Relaxed structures from a DFT study of an N vacancy near the interface of pseudomorphic Al0.5Ga0.5N on GaN(0001)

They can include metastable forms and reference structures, such as a clean host or a free molecule. Learned potentials proposed many of the starting structures, and made any amorphous part.

A periodic cell (Al40Ga120N159, charge -4, net moment 1 μB), relaxed in r2SCAN:
319
Lattice="12.7344 0 0 0 11.0283 0 0 0 25.6158" pbc="T T T"
N 12.713 7.379 0.642
N 3.184 1.849 0.665
N 0.009 1.869 0.729
N 6.373 1.855 0.724
N 9.553 1.854 0.68
N 1.598 4.618 0.652
N 4.783 4.61 0.71
N 7.963 4.604 0.682
N 11.159 4.606 0.728
N 3.206 7.378 0.686
N 6.37 7.362 0.674
N 9.552 7.367 0.722
N 1.596 10.126 0.712
N 4.779 10.124 0.67
N 7.963 10.124 0.725
N 11.139 10.133 0.672
Ga 4.769 0.932 1.346
Ga 3.175 3.693 1.349
Ga 1.588 6.469 1.291
Ga 6.362 9.197 1.347
Ga 12.729 9.205 1.336
Ga 1.601 0.939 1.36
Ga 7.969 0.937 1.363
Ga 11.147 0.941 1.354
Ga 0.038 3.714 1.399
Ga 6.37 3.695 1.37
Ga 9.559 3.69 1.36
Ga 4.778 6.445 1.356
Ga 7.955 6.441 1.35
Ga 11.152 6.448 1.357
Ga 3.191 9.207 1.353
Ga 9.562 9.208 1.36
N 1.584 6.55 3.181
N 1.594 0.935 3.297
N 4.781 0.926 3.288
N 7.966 0.929 3.308
N 11.15 0.95 3.299
N 0.058 3.726 3.338
N 3.183 3.685 3.27
N 6.368 3.69 3.314
N 9.566 3.693 3.308
N 4.771 6.437 3.297
N 7.956 6.439 3.298
N 11.141 6.442 3.295
N 3.192 9.22 3.293
N 6.367 9.191 3.295
N 9.556 9.202 3.305
N 12.721 9.23 3.277
Ga 6.364 1.847 3.944
Ga 3.183 1.862 3.945
Ga 6.356 7.347 3.947
Ga 3.167 7.368 3.93
Ga 9.555 7.354 3.945
Ga 12.733 7.384 3.917
Ga 1.589 10.127 3.937
Ga 4.776 10.121 3.947
Ga 7.957 10.112 3.943
Ga 11.145 10.139 3.949
Ga 0.02 1.885 3.965
Ga 9.559 1.856 3.951
Ga 4.739 4.59 3.969
Ga 7.964 4.599 3.956
Ga 11.187 4.602 3.979
Ga 1.649 4.758 4.112
N 3.212 1.734 5.877
N 6.368 1.824 5.897
N 9.542 1.838 5.901
N 12.729 1.828 5.902
N 4.688 4.545 5.918
N 7.947 4.575 5.905
N 11.197 4.563 5.921
N 3.151 7.338 5.879
N 6.345 7.318 5.897
N 9.534 7.335 5.896
N 12.665 7.417 5.856
N 1.581 10.097 5.888
N 4.78 10.073 5.896
N 7.95 10.096 5.896
N 11.12 10.129 5.897
Ga 1.482 6.242 6.314
Ga 1.587 0.91 6.522
Ga 4.784 0.885 6.53
Ga 7.958 0.913 6.53
Ga 11.148 0.94 6.532
Ga 2.913 3.598 6.519
Ga 6.315 3.668 6.529
Ga 9.583 3.679 6.53
Ga 4.716 6.39 6.516
Ga 7.945 6.413 6.527
Ga 11.157 6.406 6.516
Ga 3.163 9.156 6.52
Ga 6.359 9.157 6.525
Ga 9.55 9.177 6.524
Ga 12.72 9.2 6.522
Ga 0.278 3.719 6.617
N 1.589 6.396 8.427
N 1.588 0.898 8.497
N 4.778 0.894 8.493
N 7.956 0.905 8.493
N 11.135 0.901 8.496
N 3.2 3.646 8.544
N 6.365 3.66 8.493
N 9.542 3.664 8.493
N 4.77 6.415 8.486
N 7.953 6.419 8.489
N 11.134 6.419 8.488
N 3.178 9.172 8.486
N 6.366 9.171 8.486
N 9.544 9.175 8.488
N 12.729 9.177 8.485
N 12.703 3.642 8.608
Ga 3.184 1.821 9.122
Ga 6.359 1.824 9.118
Ga 9.551 1.829 9.117
Ga 12.728 1.812 9.14
Ga 1.592 4.576 9.105
Ga 4.765 4.574 9.114
Ga 7.954 4.579 9.11
Ga 11.132 4.581 9.129
Ga 0.02 7.319 9.075
Ga 3.153 7.316 9.078
Ga 6.355 7.332 9.109
Ga 9.549 7.335 9.111
Ga 1.587 10.09 9.113
Ga 4.769 10.086 9.111
Ga 7.953 10.093 9.114
Ga 11.14 10.092 9.112
N 3.182 1.816 11.095
N 6.361 1.825 11.088
N 9.549 1.828 11.085
N 12.728 1.809 11.112
N 1.593 4.587 11.095
N 4.776 4.585 11.095
N 7.956 4.584 11.079
N 11.124 4.589 11.106
N 0 7.339 11.063
N 3.176 7.336 11.07
N 6.365 7.342 11.077
N 9.542 7.341 11.083
N 1.586 10.091 11.085
N 4.774 10.095 11.078
N 7.952 10.097 11.084
N 11.139 10.096 11.08
Ga 1.592 0.899 11.711
Ga 4.77 0.902 11.714
Ga 7.957 0.909 11.702
Ga 11.135 0.901 11.72
Ga 3.18 3.663 11.703
Ga 6.365 3.667 11.704
Ga 9.542 3.666 11.718
Ga 12.732 3.666 11.688
Ga 1.586 6.42 11.703
Ga 4.769 6.424 11.696
Ga 7.952 6.42 11.709
Ga 11.143 6.428 11.698
Ga 3.181 9.17 11.693
Ga 6.361 9.175 11.71
Ga 9.547 9.178 11.7
Ga 12.729 9.169 11.703
N 1.624 0.926 13.676
N 4.745 0.891 13.694
N 7.99 0.929 13.667
N 11.106 0.891 13.698
N 3.153 3.648 13.692
N 9.515 3.649 13.698
N 0.03 3.686 13.664
N 6.4 3.686 13.669
N 1.558 6.41 13.69
N 4.806 6.446 13.665
N 7.926 6.407 13.69
N 11.174 6.448 13.667
N 3.215 9.2 13.662
N 6.335 9.164 13.69
N 9.581 9.201 13.665
N 12.701 9.164 13.688
Ga 0 1.833 14.268
Al 3.184 1.831 14.259
Ga 6.368 1.831 14.272
Al 9.548 1.831 14.263
Al 1.59 4.588 14.252
Ga 4.775 4.589 14.267
Al 7.957 4.588 14.262
Ga 11.145 4.59 14.266
Al -0.001 7.346 14.259
Ga 3.184 7.346 14.268
Al 6.365 7.344 14.259
Ga 9.551 7.346 14.27
Ga 1.593 10.099 14.27
Al 4.774 10.1 14.259
Ga 7.959 10.103 14.271
Al 11.141 10.1 14.26
N 3.15 1.815 16.162
N 9.516 1.816 16.164
N 0.029 1.852 16.239
N 6.397 1.852 16.241
N 1.557 4.573 16.157
N 4.806 4.61 16.239
N 7.925 4.574 16.163
N 11.172 4.61 16.238
N 6.333 7.33 16.16
N 12.7 7.33 16.161
N 3.213 7.367 16.239
N 9.58 7.367 16.239
N 1.621 10.122 16.24
N 4.741 10.086 16.161
N 7.989 10.124 16.24
N 11.108 10.086 16.162
Al 1.596 0.919 16.791
Ga 4.767 0.912 16.797
Al 7.963 0.919 16.796
Ga 11.134 0.912 16.797
Al 0.004 3.677 16.79
Ga 3.175 3.67 16.794
Al 6.371 3.676 16.794
Ga 9.543 3.669 16.797
Ga 1.583 6.425 16.794
Al 4.78 6.433 16.792
Ga 7.95 6.426 16.798
Al 11.146 6.433 16.793
Al 3.188 9.19 16.793
Ga 6.359 9.183 16.797
Al 9.555 9.19 16.795
Ga 12.726 9.182 16.798
N 1.629 0.942 18.688
N 7.997 0.941 18.692
N 0.037 3.699 18.687
N 6.405 3.698 18.69
N 4.814 6.456 18.689
N 11.179 6.456 18.689
N 3.221 9.213 18.689
N 9.587 9.213 18.691
N 4.745 0.902 18.762
N 11.11 0.903 18.762
N 3.152 3.659 18.76
N 9.519 3.659 18.762
N 1.56 6.417 18.761
N 7.928 6.416 18.763
N 6.336 9.174 18.762
N 12.702 9.174 18.762
Ga 0.009 1.845 19.326
Al 3.18 1.838 19.325
Ga 6.377 1.845 19.329
Al 9.547 1.838 19.329
Al 1.588 4.595 19.325
Ga 4.785 4.601 19.325
Al 7.956 4.595 19.328
Ga 11.152 4.601 19.326
Ga 3.193 7.359 19.324
Al 6.365 7.352 19.326
Ga 9.559 7.359 19.328
Al 12.73 7.352 19.326
Ga 1.601 10.117 19.325
Al 4.773 10.109 19.326
Ga 7.968 10.116 19.33
Al 11.138 10.11 19.328
N 3.15 1.823 21.215
N 9.516 1.825 21.22
N 1.557 4.58 21.214
N 7.926 4.581 21.218
N 6.335 7.339 21.216
N 12.698 7.339 21.215
N 4.743 10.096 21.215
N 11.106 10.097 21.217
N 0.033 1.864 21.286
N 6.402 1.863 21.29
N 4.811 4.619 21.285
N 11.175 4.619 21.286
N 3.219 7.378 21.285
N 9.583 7.378 21.289
N 1.625 10.137 21.284
N 7.993 10.135 21.291
Al 1.598 0.931 21.861
Ga 4.769 0.921 21.862
Al 7.967 0.929 21.866
Ga 11.136 0.923 21.865
Al 0.006 3.686 21.86
Ga 3.177 3.678 21.858
Al 6.376 3.686 21.864
Ga 9.544 3.678 21.866
Ga 1.584 6.435 21.855
Al 4.785 6.442 21.856
Ga 7.952 6.434 21.864
Al 11.147 6.441 21.859
Al 3.191 9.203 21.856
Ga 6.36 9.191 21.863
Al 9.558 9.2 21.864
Ga 12.726 9.195 21.856
N 1.63 0.955 23.748
N 0.04 3.709 23.745
N 4.821 6.464 23.74
N 11.177 6.461 23.745
N 3.225 9.23 23.741
N 4.746 0.911 23.814
N 11.112 0.915 23.818
N 8 0.951 23.755
N 3.154 3.667 23.807
N 6.411 3.708 23.751
N 9.521 3.668 23.82
N 1.56 6.429 23.805
N 7.928 6.422 23.817
N 6.336 9.18 23.816
N 9.591 9.223 23.753
N 12.7 9.188 23.806
Al 3.183 1.849 24.399
Al 9.552 1.849 24.407
Ga 0.011 1.86 24.404
Ga 6.377 1.854 24.399
Al 1.592 4.606 24.391
Ga 4.785 4.61 24.391
Al 7.96 4.603 24.408
Ga 11.157 4.608 24.403
Ga 3.2 7.372 24.374
Al 6.367 7.359 24.402
Ga 9.56 7.365 24.397
Al 12.726 7.367 24.383
Ga 1.6 10.127 24.39
Al 4.775 10.12 24.4
Ga 7.968 10.123 24.399
Al 11.142 10.123 24.401

A periodic cell (Al40Ga120N159, charge -3), relaxed in r2SCAN:
319
Lattice="12.7344 0 0 0 11.0283 0 0 0 25.6158" pbc="T T T"
N 12.708 7.387 0.641
N 0.003 1.872 0.729
N 3.177 1.874 0.685
N 6.368 1.863 0.728
N 9.546 1.861 0.68
N 1.587 4.629 0.66
N 4.765 4.611 0.731
N 7.955 4.609 0.685
N 11.15 4.612 0.727
N 3.206 7.388 0.686
N 6.366 7.369 0.674
N 9.549 7.371 0.721
N 1.592 10.136 0.71
N 4.778 10.139 0.67
N 7.959 10.13 0.724
N 11.134 10.137 0.67
Ga 4.764 0.945 1.347
Ga 11.138 0.944 1.346
Ga 7.952 6.447 1.347
Ga 1.584 6.485 1.276
Ga 3.191 9.221 1.34
Ga 6.358 9.205 1.342
Ga 12.724 9.214 1.329
Ga 1.596 0.947 1.358
Ga 7.963 0.943 1.36
Ga 0.024 3.717 1.386
Ga 3.151 3.713 1.38
Ga 6.363 3.702 1.373
Ga 9.551 3.695 1.36
Ga 4.778 6.453 1.352
Ga 11.148 6.453 1.353
Ga 9.557 9.212 1.355
N 1.59 6.579 3.17
N 1.593 0.941 3.297
N 7.959 0.935 3.308
N 11.142 0.949 3.293
N 4.767 0.953 3.295
N 0.048 3.725 3.334
N 3.125 3.73 3.336
N 6.352 3.701 3.322
N 9.561 3.698 3.315
N 4.776 6.444 3.295
N 7.956 6.443 3.296
N 11.145 6.442 3.297
N 3.197 9.241 3.281
N 6.363 9.202 3.294
N 9.552 9.203 3.302
N 12.72 9.237 3.275
Ga 0.01 1.872 3.948
Ga 6.361 1.856 3.946
Ga 9.554 1.856 3.949
Ga 3.19 7.399 3.9
Ga 6.362 7.357 3.943
Ga 9.555 7.355 3.939
Ga 12.729 7.397 3.908
Ga 1.59 10.131 3.928
Ga 4.778 10.141 3.942
Ga 7.957 10.117 3.94
Ga 11.139 10.138 3.942
Ga 3.168 1.878 3.955
Ga 4.73 4.604 3.979
Ga 7.958 4.605 3.955
Ga 11.182 4.602 3.978
Ga 1.579 4.814 4.073
N 3.192 1.772 5.893
N 6.367 1.833 5.898
N 9.55 1.83 5.9
N 12.722 1.76 5.885
N 4.655 4.546 5.932
N 11.263 4.543 5.93
N 7.96 4.571 5.907
N 6.363 7.322 5.894
N 9.557 7.32 5.893
N 3.214 7.381 5.851
N 12.717 7.373 5.859
N 1.592 10.082 5.88
N 4.789 10.102 5.892
N 7.959 10.095 5.894
N 11.13 10.093 5.893
Ga 1.607 6.309 6.259
Ga 1.591 0.88 6.525
Ga 4.781 0.907 6.534
Ga 7.957 0.913 6.531
Ga 11.136 0.899 6.533
Ga 6.315 3.671 6.533
Ga 9.604 3.67 6.533
Ga 4.745 6.397 6.518
Ga 7.96 6.411 6.529
Ga 11.175 6.397 6.517
Ga 0.001 9.176 6.52
Ga 3.187 9.18 6.519
Ga 6.365 9.166 6.524
Ga 9.552 9.163 6.524
Ga 0.263 3.581 6.594
Ga 2.92 3.598 6.614
N 1.593 6.362 8.355
N 1.592 0.888 8.496
N 4.779 0.889 8.494
N 7.959 0.9 8.492
N 11.14 0.889 8.494
N 6.369 3.656 8.493
N 9.551 3.656 8.49
N 4.777 6.408 8.482
N 7.96 6.413 8.488
N 11.142 6.409 8.481
N 0.003 9.163 8.479
N 3.182 9.162 8.481
N 6.369 9.167 8.483
N 9.549 9.167 8.486
N 3.207 3.633 8.579
N 12.715 3.635 8.567
Ga 3.188 1.799 9.143
Ga 6.363 1.819 9.122
Ga 9.554 1.819 9.119
Ga 12.731 1.8 9.14
Ga 1.594 4.565 9.116
Ga 4.779 4.572 9.127
Ga 7.961 4.574 9.111
Ga 11.14 4.572 9.123
Ga 0.03 7.303 9.059
Ga 3.155 7.302 9.061
Ga 6.363 7.33 9.111
Ga 9.555 7.328 9.113
Ga 1.591 10.079 9.116
Ga 4.775 10.079 9.114
Ga 7.958 10.088 9.116
Ga 11.146 10.079 9.114
N 0.009 7.328 11.045
N 3.183 1.808 11.104
N 6.362 1.819 11.089
N 9.553 1.822 11.083
N 12.731 1.807 11.105
N 1.592 4.582 11.09
N 4.779 4.58 11.098
N 7.96 4.578 11.077
N 11.132 4.579 11.095
N 3.171 7.325 11.05
N 6.368 7.337 11.075
N 9.548 7.333 11.081
N 1.587 10.084 11.083
N 4.776 10.088 11.078
N 7.955 10.091 11.083
N 11.144 10.088 11.077
Ga 1.591 0.892 11.716
Ga 4.775 0.894 11.721
Ga 7.96 0.904 11.704
Ga 11.137 0.895 11.719
Ga -0.001 3.659 11.698
Ga 3.182 3.657 11.708
Ga 6.37 3.662 11.708
Ga 9.547 3.66 11.717
Ga 1.588 6.415 11.709
Ga 4.769 6.421 11.694
Ga 7.956 6.414 11.71
Ga 11.15 6.42 11.693
Ga 3.183 9.161 11.69
Ga 6.364 9.17 11.712
Ga 9.551 9.172 11.701
Ga 12.732 9.159 11.7
N 1.623 0.922 13.676
N 4.746 0.887 13.697
N 7.992 0.926 13.667
N 11.109 0.887 13.695
N 3.152 3.645 13.691
N 9.518 3.646 13.694
N 0.032 3.682 13.666
N 6.401 3.682 13.67
N 1.56 6.406 13.689
N 4.806 6.443 13.662
N 7.927 6.403 13.689
N 11.177 6.443 13.661
N 3.216 9.194 13.658
N 6.336 9.161 13.69
N 9.582 9.197 13.664
N 12.702 9.157 13.683
Ga 0 1.828 14.273
Al 3.184 1.827 14.262
Ga 6.37 1.828 14.275
Al 9.55 1.827 14.264
Al 1.592 4.584 14.257
Ga 4.776 4.587 14.268
Al 7.959 4.585 14.263
Ga 11.145 4.587 14.269
Al 0 7.341 14.261
Ga 3.185 7.342 14.271
Al 6.366 7.341 14.259
Ga 9.553 7.342 14.269
Ga 1.593 10.094 14.271
Al 4.774 10.095 14.261
Ga 7.961 10.099 14.272
Al 11.143 10.096 14.26
N 3.15 1.814 16.163
N 9.516 1.814 16.164
N 0.028 1.851 16.24
N 6.397 1.851 16.242
N 1.557 4.572 16.16
N 4.805 4.609 16.238
N 7.925 4.572 16.163
N 11.171 4.609 16.238
N 6.333 7.328 16.16
N 12.7 7.328 16.161
N 3.213 7.365 16.239
N 9.58 7.365 16.238
N 1.621 10.12 16.239
N 4.74 10.084 16.162
N 7.988 10.122 16.24
N 11.109 10.084 16.161
Al 1.595 0.917 16.793
Ga 4.767 0.91 16.799
Al 7.962 0.918 16.798
Ga 11.133 0.91 16.799
Al 0.003 3.675 16.793
Ga 3.175 3.668 16.797
Al 6.37 3.675 16.796
Ga 9.542 3.668 16.799
Ga 1.583 6.424 16.798
Al 4.779 6.432 16.794
Ga 7.95 6.425 16.799
Al 11.146 6.432 16.794
Al 3.187 9.188 16.796
Ga 6.358 9.181 16.799
Al 9.554 9.189 16.795
Ga 12.725 9.181 16.799
N 1.627 0.943 18.689
N 7.994 0.942 18.694
N 0.035 3.699 18.69
N 6.403 3.699 18.692
N 4.811 6.456 18.691
N 11.177 6.456 18.691
N 3.219 9.214 18.692
N 9.585 9.213 18.691
N 4.743 0.903 18.763
N 11.109 0.903 18.763
N 3.15 3.66 18.762
N 9.517 3.66 18.763
N 1.558 6.417 18.762
N 7.926 6.417 18.763
N 6.334 9.174 18.763
N 12.7 9.175 18.763
Ga 0.007 1.846 19.328
Al 3.178 1.839 19.327
Ga 6.374 1.846 19.331
Al 9.545 1.839 19.33
Al 1.586 4.596 19.327
Ga 4.783 4.602 19.328
Al 7.953 4.596 19.33
Ga 11.149 4.602 19.327
Ga 3.191 7.36 19.327
Al 6.362 7.353 19.328
Ga 9.557 7.36 19.328
Al 12.728 7.353 19.327
Ga 1.599 10.119 19.327
Al 4.771 10.111 19.328
Ga 7.966 10.117 19.33
Al 11.136 10.111 19.328
N 3.147 1.827 21.218
N 9.513 1.827 21.221
N 1.554 4.583 21.217
N 7.921 4.583 21.221
N 6.332 7.341 21.218
N 12.695 7.342 21.217
N 4.741 10.101 21.218
N 11.103 10.1 21.218
N 0.03 1.867 21.289
N 6.398 1.867 21.293
N 4.807 4.622 21.288
N 11.172 4.622 21.288
N 3.216 7.381 21.288
N 9.58 7.381 21.289
N 1.622 10.141 21.287
N 7.989 10.138 21.292
Al 1.596 0.935 21.864
Ga 4.764 0.927 21.865
Al 7.962 0.933 21.866
Ga 11.132 0.926 21.864
Al 0.003 3.689 21.861
Ga 3.174 3.681 21.861
Al 6.37 3.69 21.867
Ga 9.54 3.681 21.866
Ga 1.581 6.439 21.856
Al 4.782 6.444 21.86
Ga 7.949 6.437 21.864
Al 11.143 6.444 21.858
Al 3.188 9.207 21.856
Ga 6.357 9.195 21.862
Al 9.554 9.203 21.863
Ga 12.723 9.199 21.855
N 0.035 3.715 23.749
N 4.817 6.465 23.747
N 11.173 6.466 23.745
N 3.221 9.236 23.743
N 4.738 0.921 23.82
N 11.107 0.92 23.818
N 1.628 0.963 23.754
N 7.994 0.957 23.757
N 3.147 3.674 23.813
N 6.402 3.714 23.758
N 9.514 3.673 23.82
N 1.556 6.434 23.808
N 7.923 6.426 23.819
N 6.331 9.185 23.816
N 9.586 9.227 23.753
N 12.697 9.194 23.805
Ga 0.005 1.864 24.401
Al 3.178 1.861 24.409
Ga 6.372 1.86 24.4
Al 9.546 1.855 24.405
Al 1.587 4.612 24.393
Ga 4.775 4.612 24.401
Al 7.954 4.608 24.408
Ga 11.15 4.613 24.399
Ga 3.197 7.378 24.371
Al 6.364 7.365 24.4
Ga 9.555 7.37 24.394
Al 12.721 7.373 24.378
Ga 1.596 10.133 24.385
Al 4.772 10.129 24.397
Ga 7.963 10.128 24.396
Al 11.136 10.128 24.397

A periodic cell (Al40Ga120N159, charge -2, net moment 1 μB), relaxed in r2SCAN:
319
Lattice="12.7344 0 0 0 11.0283 0 0 0 25.6158" pbc="T T T"
N 3.202 1.797 0.646
N 0.024 1.842 0.733
N 6.389 1.824 0.714
N 9.573 1.828 0.681
N 1.623 4.576 0.665
N 4.821 4.595 0.689
N 7.989 4.586 0.673
N 11.181 4.585 0.737
N 0.026 7.332 0.693
N 3.191 7.332 0.732
N 6.383 7.341 0.675
N 9.571 7.347 0.728
N 1.609 10.096 0.728
N 4.786 10.082 0.676
N 7.977 10.101 0.725
N 11.162 10.104 0.686
Ga 4.79 0.893 1.331
Ga 3.228 3.643 1.278
Ga 6.401 3.668 1.341
Ga 9.576 3.666 1.347
Ga 7.971 6.421 1.344
Ga 6.378 9.174 1.344
Ga 1.614 0.911 1.356
Ga 7.986 0.914 1.354
Ga 11.166 0.916 1.359
Ga 0.055 3.682 1.394
Ga 1.606 6.387 1.383
Ga 4.794 6.425 1.352
Ga 11.167 6.427 1.365
Ga 0.013 9.171 1.353
Ga 3.199 9.17 1.369
Ga 9.576 9.189 1.361
N 3.312 3.596 3.174
N 1.605 0.911 3.302
N 4.811 0.87 3.28
N 7.988 0.912 3.301
N 11.177 0.929 3.314
N 0.077 3.701 3.347
N 6.423 3.659 3.284
N 9.588 3.672 3.295
N 1.6 6.355 3.343
N 4.781 6.424 3.298
N 7.969 6.426 3.297
N 11.152 6.433 3.307
N 0.012 9.173 3.301
N 3.186 9.156 3.32
N 6.382 9.171 3.295
N 9.571 9.194 3.309
Ga 3.224 1.803 3.907
Ga 6.385 1.822 3.927
Ga 9.575 1.839 3.946
Ga 4.822 4.573 3.901
Ga 7.993 4.587 3.942
Ga 6.37 7.336 3.943
Ga 9.56 7.352 3.943
Ga 1.597 10.102 3.946
Ga 4.782 10.074 3.946
Ga 7.968 10.102 3.939
Ga 0.035 1.874 3.981
Ga 11.183 4.595 3.954
Ga 0.019 7.329 3.96
Ga 3.163 7.304 3.978
Ga 11.165 10.117 3.952
Ga 1.787 4.478 4.076
N 3.207 1.796 5.858
N 6.366 1.825 5.882
N 9.547 1.853 5.899
N 0.032 1.983 5.935
N 4.812 4.595 5.854
N 7.945 4.6 5.893
N 11.071 4.634 5.892
N 3.066 7.262 5.933
N 6.331 7.348 5.894
N 9.509 7.385 5.896
N 12.664 7.413 5.897
N 1.574 10.13 5.899
N 4.748 10.069 5.898
N 7.942 10.115 5.893
N 11.137 10.171 5.904
Ga 3.088 3.729 6.251
Ga 4.771 0.899 6.517
Ga 7.959 0.923 6.526
Ga 1.586 0.962 6.519
Ga 11.175 0.999 6.534
Ga 6.355 3.667 6.518
Ga 9.533 3.689 6.534
Ga 4.72 6.417 6.516
Ga 7.929 6.439 6.524
Ga 11.098 6.464 6.53
Ga 3.133 9.139 6.528
Ga 6.351 9.182 6.528
Ga 9.546 9.223 6.528
Ga 12.716 9.223 6.536
Ga 0.052 3.961 6.601
Ga 1.372 6.26 6.606
N 3.119 3.712 8.351
N 1.571 0.932 8.483
N 4.758 0.932 8.476
N 7.944 0.929 8.488
N 11.125 0.938 8.492
N 6.339 3.682 8.479
N 9.521 3.691 8.495
N 4.75 6.445 8.48
N 7.935 6.444 8.485
N 11.113 6.452 8.5
N 3.165 9.201 8.489
N 6.35 9.199 8.488
N 9.533 9.206 8.491
N 12.712 9.213 8.496
N 12.687 3.684 8.571
N 1.563 6.474 8.572
Ga 6.346 1.847 9.11
Ga 3.16 1.886 9.055
Ga 9.536 1.854 9.119
Ga 12.716 1.851 9.124
Ga 1.566 4.614 9.115
Ga 4.715 4.593 9.057
Ga 7.927 4.606 9.113
Ga 11.106 4.614 9.143
Ga 3.162 7.367 9.123
Ga 6.34 7.357 9.11
Ga 9.523 7.367 9.12
Ga 12.703 7.379 9.141
Ga 1.576 10.126 9.116
Ga 4.754 10.124 9.107
Ga 7.939 10.12 9.118
Ga 11.124 10.131 9.117
N 3.17 1.86 11.041
N 4.745 4.598 11.046
N 6.349 1.846 11.076
N 12.716 1.84 11.096
N 9.536 1.85 11.082
N 1.581 4.604 11.088
N 7.938 4.607 11.076
N 11.112 4.611 11.107
N 3.171 7.365 11.094
N 6.35 7.361 11.074
N 9.525 7.364 11.087
N 12.709 7.371 11.102
N 1.575 10.119 11.084
N 4.761 10.123 11.071
N 7.939 10.118 11.083
N 11.126 10.123 11.081
Ga 1.586 0.935 11.692
Ga 4.751 0.933 11.695
Ga 7.943 0.93 11.702
Ga 11.125 0.928 11.719
Ga 3.165 3.683 11.708
Ga 6.34 3.688 11.686
Ga 9.524 3.685 11.72
Ga 12.719 3.687 11.697
Ga 1.574 6.443 11.707
Ga 4.759 6.434 11.692
Ga 7.936 6.442 11.713
Ga 11.12 6.449 11.717
Ga 3.171 9.202 11.703
Ga 6.346 9.198 11.709
Ga 9.535 9.203 11.705
Ga 12.717 9.207 11.72
N 1.619 0.946 13.658
N 4.732 0.909 13.677
N 7.98 0.944 13.663
N 11.1 0.908 13.694
N 0.02 3.702 13.664
N 3.144 3.663 13.685
N 6.386 3.702 13.653
N 9.505 3.663 13.693
N 1.55 6.423 13.688
N 7.916 6.421 13.688
N 4.798 6.453 13.657
N 11.161 6.46 13.676
N 3.207 9.216 13.665
N 6.325 9.178 13.685
N 9.572 9.216 13.666
N 12.694 9.183 13.694
Al 3.176 1.845 14.259
Ga 6.356 1.846 14.265
Al 9.54 1.844 14.263
Ga 12.729 1.846 14.268
Al 1.582 4.602 14.256
Ga 4.767 4.601 14.27
Al 7.946 4.601 14.259
Ga 11.134 4.601 14.273
Ga 3.176 7.358 14.266
Al 6.356 7.357 14.258
Ga 9.54 7.36 14.277
Al 12.726 7.36 14.262
Ga 1.586 10.12 14.271
Al 4.766 10.118 14.257
Ga 7.949 10.116 14.272
Al 11.133 10.117 14.265
N 3.147 1.822 16.159
N 9.513 1.822 16.162
N 0.027 1.858 16.236
N 6.393 1.859 16.233
N 1.555 4.579 16.158
N 4.801 4.615 16.236
N 7.92 4.579 16.16
N 11.168 4.615 16.239
N 6.329 7.336 16.158
N 12.697 7.337 16.162
N 3.21 7.372 16.234
N 9.575 7.373 16.241
N 1.618 10.13 16.237
N 4.739 10.095 16.157
N 7.985 10.129 16.237
N 11.104 10.093 16.164
Al 1.593 0.924 16.796
Ga 4.765 0.917 16.798
Al 7.959 0.924 16.795
Ga 11.132 0.917 16.8
Al 0.001 3.681 16.794
Ga 3.172 3.674 16.798
Al 6.368 3.681 16.795
Ga 9.539 3.674 16.799
Ga 1.581 6.431 16.797
Al 4.776 6.438 16.794
Ga 7.946 6.431 16.8
Al 11.143 6.438 16.796
Al 3.185 9.195 16.793
Ga 6.355 9.188 16.798
Al 9.551 9.196 16.799
Ga 12.724 9.189 16.8
N 1.629 0.938 18.691
N 7.997 0.939 18.691
N 0.038 3.696 18.69
N 6.406 3.696 18.691
N 4.813 6.453 18.69
N 11.18 6.453 18.692
N 3.221 9.21 18.689
N 9.589 9.21 18.694
N 4.746 0.899 18.761
N 11.113 0.899 18.763
N 3.154 3.656 18.761
N 9.522 3.656 18.762
N 1.562 6.413 18.761
N 7.93 6.414 18.762
N 6.338 9.171 18.761
N 12.704 9.171 18.763
Ga 0.01 1.842 19.329
Al 3.182 1.833 19.328
Ga 6.379 1.841 19.328
Al 9.55 1.834 19.33
Al 1.591 4.591 19.328
Ga 4.787 4.599 19.328
Al 7.959 4.591 19.329
Ga 11.154 4.599 19.331
Al 6.366 7.348 19.328
Al 12.733 7.348 19.331
Ga 3.193 7.356 19.328
Ga 9.562 7.356 19.333
Ga 1.602 10.112 19.33
Al 4.774 10.104 19.328
Ga 7.97 10.113 19.331
Al 11.142 10.106 19.332
N 3.156 1.81 21.219
N 9.526 1.813 21.221
N 1.565 4.57 21.219
N 7.936 4.571 21.219
N 6.341 7.327 21.219
N 12.706 7.327 21.222
N 4.747 10.081 21.218
N 11.117 10.085 21.224
N 0.04 1.852 21.289
N 6.41 1.85 21.288
N 4.818 4.609 21.289
N 11.184 4.61 21.291
N 3.222 7.366 21.288
N 9.593 7.366 21.294
N 1.631 10.12 21.291
N 8 10.123 21.292
Al 1.603 0.914 21.861
Ga 4.778 0.905 21.857
Al 7.976 0.917 21.864
Ga 11.144 0.909 21.867
Al 0.015 3.674 21.864
Ga 3.184 3.665 21.859
Al 6.386 3.673 21.858
Ga 9.555 3.667 21.866
Ga 1.591 6.423 21.863
Al 4.788 6.434 21.86
Ga 7.96 6.424 21.864
Al 11.158 6.431 21.87
Ga 0 9.178 21.869
Al 3.196 9.186 21.865
Ga 6.368 9.18 21.863
Al 9.566 9.188 21.868
N 1.636 0.928 23.75
N 6.428 3.687 23.746
N 4.824 6.454 23.748
N 4.76 0.883 23.809
N 8.014 0.932 23.755
N 11.126 0.892 23.823
N 3.168 3.645 23.811
N 9.539 3.649 23.821
N 0.053 3.689 23.753
N 1.571 6.404 23.816
N 7.94 6.406 23.818
N 11.196 6.446 23.762
N 3.231 9.2 23.756
N 6.348 9.162 23.817
N 9.603 9.205 23.759
N 12.713 9.159 23.826
Ga 0.022 1.838 24.403
Al 3.196 1.816 24.382
Ga 6.389 1.831 24.387
Al 9.567 1.829 24.405
Al 1.606 4.584 24.396
Ga 4.806 4.595 24.373
Al 7.978 4.585 24.398
Ga 11.172 4.589 24.406
Al 0.016 7.338 24.414
Ga 3.198 7.343 24.402
Al 6.379 7.342 24.4
Ga 9.572 7.348 24.398
Ga 1.611 10.103 24.4
Al 4.785 10.093 24.4
Ga 7.979 10.105 24.396
Al 11.156 10.101 24.409
